Relaxed structures: P6/mmm YSi2(11-20) on I41/a HfGeO4(112)

3 cells of YSi2(11-20) on 2 of HfGeO4(112), with [1-100] along [1-10]; the film is strained by +4.8% and −2.7% in the plane and +0.7% along its normal. The learned potential PET-MAD placed the film on the substrate, for up to three pairs of terminations. DFT then relaxed up to 6 Å on each side of the interface, with the rest of the substrate held and the rest of the film rigid, and the same atoms of each slab alone.

The interface (28 Ge, 28 Hf, 112 O, 36 Si and 18 Y atoms), relaxed in r2SCAN+rVV10:
222
Lattice="0 6.8527 0 -12.4987 0 0 0 0 44.8" pbc="T T F"
O -9.803 5.784 6.621
O -3.554 5.784 6.621
O -7.786 3.279 6.89
O -1.537 3.279 6.89
O -10.025 1.771 7.063
O -3.775 1.771 7.063
O -7.306 0.227 7.245
O -1.057 0.227 7.245
Ge -8.225 1.759 7.612
Ge -1.976 1.759 7.612
O -12.071 4.764 7.6
O -5.821 4.764 7.6
Hf -8.231 5.142 7.666
Hf -1.982 5.142 7.666
Hf -11.173 6.735 7.732
Hf -4.924 6.735 7.732
Ge -11.123 3.243 7.812
Ge -4.874 3.243 7.812
O -11.966 1.866 8.473
O -5.716 1.866 8.473
O -9.751 3.931 8.637
O -3.502 3.931 8.637
O -9.465 6.616 8.892
O -3.216 6.616 8.892
O -8.097 2.028 9.408
O -1.848 2.028 9.408
O -7.803 4.81 9.769
O -1.553 4.81 9.769
O -11.992 6.568 9.755
O -5.743 6.568 9.755
O -11.633 3.599 10.387
O -5.384 3.599 10.387
Hf -6.316 1.688 10.548
Hf -0.067 1.688 10.548
Ge -9.402 0.02 10.621
Ge -3.153 0.02 10.621
Hf -9.381 3.423 10.61
Hf -3.132 3.423 10.61
Ge -6.282 5.102 10.595
Ge -0.033 5.102 10.595
O -10.336 1.508 10.792
O -4.087 1.508 10.792
O -9.928 5.347 11.342
O -3.679 5.347 11.342
O -7.842 0.341 11.382
O -1.592 0.341 11.382
O -7.615 3.101 11.716
O -1.366 3.101 11.716
O -12.41 5.466 12.326
O -6.161 5.466 12.326
O -12.191 1.386 12.661
O -5.941 1.386 12.661
O -10.096 3.226 12.706
O -3.847 3.226 12.706
O -9.738 0.2 13.253
O -3.488 0.2 13.253
Hf -7.514 0 13.453
Hf -1.265 0 13.453
Ge -10.639 1.713 13.453
Ge -4.39 1.713 13.453
Ge -7.514 3.426 13.453
Ge -1.265 3.426 13.453
Hf -10.639 5.139 13.453
Hf -4.39 5.139 13.453
O -8.416 4.939 13.653
O -2.166 4.939 13.653
O -8.057 1.913 14.2
O -1.808 1.913 14.2
O -12.212 3.753 14.245
O -5.963 3.753 14.245
O -11.993 6.526 14.58
O -5.743 6.526 14.58
O -10.531 2.04 15.192
O -4.282 2.04 15.192
O -10.312 4.813 15.527
O -4.063 4.813 15.527
O -8.218 6.652 15.572
O -1.968 6.652 15.572
O -7.859 3.627 16.119
O -1.61 3.627 16.119
Ge -11.885 0 16.319
Ge -5.636 0 16.319
Hf -8.76 1.713 16.319
Hf -2.511 1.713 16.319
Hf -11.885 3.426 16.319
Hf -5.636 3.426 16.319
Ge -8.76 5.139 16.319
Ge -2.511 5.139 16.319
O -6.537 1.513 16.518
O -0.288 1.513 16.518
O -10.334 0.327 17.11
O -4.084 0.327 17.11
O -12.428 5.34 17.065
O -6.178 5.34 17.065
O -10.114 3.099 17.445
O -3.865 3.099 17.445
O -8.653 5.466 18.057
O -2.404 5.466 18.057
O -8.433 1.386 18.392
O -2.184 1.386 18.392
O -6.339 3.226 18.437
O -0.09 3.226 18.437
O -12.23 0.2 18.984
O -5.981 0.2 18.984
Hf -10.007 0 19.184
Hf -3.757 0 19.184
Ge -6.882 1.713 19.184
Ge -0.632 1.713 19.184
Ge -10.007 3.426 19.184
Ge -3.757 3.426 19.184
Hf -6.882 5.139 19.184
Hf -0.632 5.139 19.184
O -10.908 4.939 19.384
O -4.658 4.939 19.384
O -10.549 1.913 19.931
O -4.3 1.913 19.931
O -8.455 3.753 19.976
O -2.206 3.753 19.976
O -8.235 6.526 20.311
O -1.986 6.526 20.311
O -6.77 2.038 20.929
O -0.509 2.052 20.926
O -6.56 4.788 21.266
O -0.315 4.806 21.264
O -4.448 6.645 21.303
O -10.703 6.66 21.301
O -10.346 3.647 21.843
O -4.099 3.626 21.868
Ge -8.145 0.044 22.016
Ge -1.905 0.008 22.038
Ge -11.26 5.144 22.01
Ge -5.007 5.133 22.018
Hf -11.224 1.732 22.077
Hf -4.98 1.713 22.078
Hf -8.129 3.421 22.081
Hf -1.871 3.398 22.076
O -9.029 1.539 22.217
O -2.778 1.519 22.209
O -6.586 0.313 22.791
O -0.341 0.336 22.807
O -2.419 5.348 22.811
O -8.674 5.396 22.797
O -0.101 3.104 23.241
O -6.397 3.061 23.266
O -11.171 5.465 23.743
O -4.941 5.427 23.751
O -4.652 1.286 24.086
O -10.882 1.354 24.108
O -2.541 3.203 24.212
O -8.868 3.278 24.189
Hf -6.275 0.079 24.808
Hf -0.015 0.071 24.818
O -8.392 0.248 24.798
O -2.179 0.194 24.767
Hf -3.131 5.101 24.832
Hf -9.36 5.213 24.788
Ge -6.251 3.483 24.986
Ge -0.011 3.467 24.976
Ge -3.182 1.707 25.212
Ge -9.458 1.791 25.23
O -7.174 4.991 25.257
O -0.888 4.989 25.252
O -4.651 3.757 25.693
O -0.367 1.945 25.849
O -10.929 3.882 25.768
O -6.591 1.986 25.968
O -4.657 6.314 26.032
O -10.779 6.465 26.015
Y -4.56 2.562 27.623
Si -10.645 3.979 27.578
Si -4.7 6.122 27.667
Si -10.992 6.341 27.687
Si -2.075 4.281 27.888
Y -8.295 2.189 27.968
Si -2.374 6.597 28.064
Y -0.263 1.92 28.195
Si -6.509 4.612 28.303
Si -6.436 0.17 28.923
Si -10.433 0.712 29.645
Si -10.619 3.112 29.941
Si -2.41 3.139 29.946
Y -0.165 5.366 30.014
Si -2.218 0.84 30.118
Si -6.377 3.051 30.146
Y -8.595 5.39 30.108
Y -4.263 5.376 30.332
Si -6.424 0.054 31.597
Si -2.126 4.197 32.012
Si -10.601 4.286 32.009
Si -10.59 6.649 31.964
Y -8.523 2.041 32.094
Y -0.135 1.962 32.099
Si -6.433 4.478 32.065
Si -2.223 6.514 32.1
Y -4.278 2.027 32.16
Y -8.49 5.425 34.027
Y -4.323 5.425 34.027
Y -0.157 5.425 34.027
Si -10.566 0.854 34.055
Si -6.4 0.854 34.055
Si -2.234 0.854 34.055
Si -10.57 3.147 34.058
Si -6.403 3.147 34.058
Si -2.237 3.147 34.058
Y -8.492 2.002 36.138
Y -4.325 2.002 36.138
Y -0.159 2.002 36.138
Si -10.577 4.253 36.085
Si -6.411 4.253 36.085
Si -2.245 4.253 36.085
Si -10.578 6.604 36.082
Si -6.412 6.604 36.082
Si -2.245 6.604 36.082
Y -8.495 5.432 37.855
Y -4.329 5.432 37.855
Y -0.163 5.432 37.855
Si -10.574 0.795 38.179
Si -6.408 0.795 38.179
Si -2.241 0.795 38.179
Si -10.572 3.213 38.182
Si -6.406 3.213 38.182
Si -2.24 3.213 38.182

The strained slab of P6/mmm YSi2(11-20) alone (36 Si and 18 Y atoms), relaxed in r2SCAN+rVV10:
54
Lattice="0 6.8527 0 -12.4987 0 0 0 0 25.6" pbc="T T F"
Si -4.343 5.498 7.251
Si -2.201 6.642 8.042
Si -10.507 4.221 8.088
Si -2.248 4.249 8.05
Si -10.525 6.612 8.095
Si -6.378 4.208 8.189
Si -6.371 6.63 8.256
Y -4.306 1.958 8.438
Y -0.117 1.993 8.406
Y -8.391 1.969 8.496
Si -2.181 3.148 10.14
Si -10.534 0.817 10.176
Si -2.173 0.825 10.174
Si -10.534 3.14 10.157
Y -8.46 5.372 10.182
Y -0.109 5.422 10.175
Si -6.34 3.111 10.315
Y -4.238 5.378 10.321
Si -6.329 0.702 10.505
Y -0.09 1.953 12.227
Si -10.515 4.238 12.186
Si -2.147 4.224 12.191
Si -6.355 4.54 12.239
Si -10.433 6.525 12.185
Si -2.228 6.519 12.194
Y -8.456 1.995 12.262
Y -4.234 1.989 12.27
Si -10.509 0.83 14.19
Si -6.343 0.83 14.19
Si -2.176 0.83 14.19
Si -10.512 3.124 14.194
Si -6.346 3.124 14.194
Si -2.18 3.124 14.194
Y -8.432 5.402 14.163
Y -4.266 5.402 14.163
Y -0.1 5.402 14.163
Si -10.52 4.23 16.221
Si -6.353 4.23 16.221
Si -2.187 4.23 16.221
Si -10.521 6.581 16.217
Si -6.354 6.581 16.217
Si -2.188 6.581 16.217
Y -8.434 1.979 16.273
Y -4.268 1.979 16.273
Y -0.102 1.979 16.273
Y -8.438 5.409 17.99
Y -4.271 5.409 17.99
Y -0.105 5.409 17.99
Si -10.516 0.771 18.314
Si -6.35 0.771 18.314
Si -2.184 0.771 18.314
Si -10.515 3.19 18.317
Si -6.349 3.19 18.317
Si -2.183 3.19 18.317
